Relaxed crystal structures

MoAu2 (Immm), relaxed in r2SCAN:
{"group": "Immm", "cell": {"a": 2.814, "b": 8.677, "c": 4.184}, "sites": [["Mo", "2a", 0, 0, 0], ["Au", "4g", 0, 0.3368, 0]]}

IrAu3Be2 (P4/mmm), relaxed in r2SCAN:
{"group": "P4/mmm", "cell": {"a": 2.856, "c": 10.078}, "sites": [["Ir", "1a", 0, 0, 0], ["Be", "2h", 0.5, 0.5, 0.1211], ["Au", "2g", 0, 0, 0.2823], ["Au", "1d", 0.5, 0.5, 0.5]]}

OsAu2Be3 (P4/mmm), relaxed in r2SCAN:
{"group": "P4/mmm", "cell": {"a": 2.941, "c": 8.413}, "sites": [["Os", "1a", 0, 0, 0], ["Be", "2h", 0.5, 0.5, 0.1337], ["Au", "2g", 0, 0, 0.3335], ["Be", "1d", 0.5, 0.5, 0.5]]}

IrCuAu2Be2 (P4/mmm), relaxed in r2SCAN:
{"group": "P4/mmm", "cell": {"a": 2.832, "c": 9.542}, "sites": [["Ir", "1a", 0, 0, 0], ["Be", "2h", 0.5, 0.5, 0.1289], ["Au", "2g", 0, 0, 0.3048], ["Cu", "1d", 0.5, 0.5, 0.5]]}

Ir2Cu3Au3Be4 (P4/mmm), relaxed in r2SCAN:
{"group": "P4/mmm", "cell": {"a": 2.824, "c": 18.536}, "sites": [["Cu", "1a", 0, 0, 0], ["Be", "2h", 0.5, 0.5, 0.0755], ["Ir", "2g", 0, 0, 0.1418], ["Be", "2h", 0.5, 0.5, 0.2088], ["Cu", "2g", 0, 0, 0.2834], ["Au", "2h", 0.5, 0.5, 0.3807], ["Au", "1b", 0, 0, 0.5]]}

TaAuZn (P63/mmc), relaxed in r2SCAN:
{"group": "P6_3/mmc", "cell": {"a": 4.449, "c": 5.638}, "sites": [["Ta", "2a", 0, 0, 0], ["Au", "2c", "1/3", "2/3", 0.25], ["Zn", "2d", "1/3", "2/3", 0.75]]}

Nb5Au7 (P-6m2), relaxed in r2SCAN:
{"group": "P-6m2", "cell": {"a": 9.43, "c": 2.71}, "sites": [["Nb", "1a", 0, 0, 0], ["Nb", "3j", 0.5024, 0.4976, 0], ["Nb", "1d", "1/3", "2/3", 0.5], ["Au", "1f", "2/3", "1/3", 0.5], ["Au", "3k", 0.1661, 0.8339, 0.5], ["Au", "3k", 0.8339, 0.1661, 0.5]]}

Nb5Au7 (P3m1), relaxed in r2SCAN:
{"group": "P3m1", "cell": {"a": 9.333, "c": 2.753}, "sites": [["Nb", "1a", 0, 0, 0], ["Nb", "3d", 0.5059, 0.4941, -0.0596], ["Nb", "1b", "1/3", "2/3", 0.1364], ["Au", "1c", "2/3", "1/3", 0.4591], ["Au", "3d", 0.1731, 0.8269, 0.5204], ["Au", "3d", 0.8367, 0.1633, 0.4634]]}
